Relaxed structures: In0.9375Ga0.0625P0.4375Sb0.5625/InP0.875Sb0.125 on GaSb(001)

Each layer is strained to the substrate's lattice, and an alloy is one quasirandom cell.

Bulk In0.9375Ga0.0625P0.4375Sb0.5625, strained in its (001) plane (1 Ga, 15 In, 7 P and 9 Sb atoms), relaxed in r2SCAN+rVV10:
32
Lattice="8.6394 0 0 0 8.6394 0 0 0 12.6298" pbc="T T T"
In 0.058 4.357 0.497
In 4.29 4.171 0.638
In 0.028 0.019 0.761
In 4.316 0.109 0.901
P 2.125 0.065 2.273
P 6.533 0.063 2.254
Sb 2.12 4.273 2.315
Sb 6.537 4.293 2.268
In 2.157 6.637 3.743
In 6.484 6.655 3.769
In 2.027 2.015 3.921
In 6.629 2.01 3.944
P 0.039 2.045 5.506
Sb 4.295 2.083 5.535
Sb 0.019 6.52 5.488
Sb 4.299 6.572 5.486
In 0.03 4.144 6.96
In 4.29 4.35 7.138
In 0.138 0.099 7.168
In 4.121 8.618 7.351
Sb 6.505 0.045 8.743
Sb 6.538 4.254 8.754
Sb 2.092 4.388 8.843
P 2.069 8.592 8.874
Ga 1.999 6.646 10.281
In 2.142 2.031 10.407
In 6.659 6.494 10.379
In 6.473 2.121 10.54
Sb 4.218 6.537 11.785
P 0.14 6.576 11.803
P 0.022 2.112 11.88
P 4.282 2.06 11.873

A superlattice of the two layers (1 Ga, 47 In, 31 P and 17 Sb atoms), relaxed in r2SCAN:
96
Lattice="8.6394 0 0 0 8.6394 0 0 0 36.3411" pbc="T T T"
In 4.347 4.285 0.619
In 8.601 4.35 0.605
In 4.292 0.037 0.89
In 0.028 8.633 0.882
P 2.147 0.032 2.327
P 6.492 0.048 2.298
Sb 2.144 4.29 2.278
Sb 6.486 4.288 2.384
In 2.161 6.605 3.787
In 6.476 6.668 3.835
In 2.06 2.034 3.91
In 6.59 1.979 3.996
P 0.052 2.039 5.491
Sb 0.023 6.508 5.524
Sb 4.292 6.564 5.538
Sb 4.277 2.078 5.588
In 0.035 4.121 6.973
In 0.142 0.105 7.176
In 4.293 4.346 7.178
In 4.113 8.61 7.391
Sb 6.511 0.052 8.762
Sb 6.549 4.252 8.768
Sb 2.088 4.386 8.862
P 2.06 8.596 8.894
Ga 2 6.65 10.29
In 2.142 2.031 10.421
In 6.662 6.492 10.389
In 6.478 2.131 10.557
Sb 4.216 6.535 11.793
P 0.145 6.574 11.804
P 0.028 2.115 11.891
P 4.283 2.067 11.88
In 0.094 4.362 13.131
In 4.259 4.169 13.283
In 0.019 0.013 13.383
In 4.333 0.114 13.53
Sb 6.545 4.301 14.845
P 2.123 0.08 14.868
P 6.544 0.06 14.897
Sb 2.116 4.277 15.001
In 6.489 6.623 16.381
In 2.166 6.692 16.37
In 6.666 2.055 16.534
In 1.999 1.971 16.569
Sb 4.328 2.069 18.08
Sb 0.023 6.544 18.099
Sb 4.311 6.577 18.095
P 0.017 2.053 18.167
In 0.141 4.183 19.579
In 4.156 4.315 19.672
In 0.001 0.084 19.827
In 4.337 0.015 19.93
P 2.128 4.3 21.212
Sb 6.491 4.312 21.164
P 2.147 0.018 21.277
P 6.508 0.021 21.298
In 2.176 2.168 22.688
In 2.135 6.473 22.664
In 6.462 2.076 22.79
In 6.506 6.576 22.768
P 0.022 2.153 24.097
P 4.299 6.489 24.114
P 4.297 2.151 24.164
P 0.025 6.49 24.156
In 0.016 0.035 25.525
In 0.003 4.288 25.51
In 4.322 4.332 25.548
In 4.305 8.627 25.564
P 2.139 0.025 26.937
P 6.503 0.022 26.947
P 2.14 4.296 26.938
P 6.505 4.297 26.941
In 2.042 6.492 28.275
In 6.615 6.473 28.314
In 2.152 2.146 28.382
In 6.489 2.166 28.415
P 4.297 2.142 29.816
P 0.023 2.153 29.831
P 0.031 6.494 29.832
Sb 4.307 6.482 29.841
In 0.12 4.322 31.229
In 0.016 0.007 31.284
In 4.174 4.17 31.348
In 4.312 0.132 31.394
P 6.506 0.03 32.737
P 2.137 0.024 32.763
P 2.119 4.301 32.848
Sb 6.497 4.31 32.839
In 2.115 2.118 34.246
In 2.171 6.528 34.218
In 6.518 1.994 34.342
In 6.455 6.664 34.308
P 4.3 2.075 35.648
P 0.018 2.088 35.727
P 0.009 6.575 35.659
P 4.298 6.56 35.713
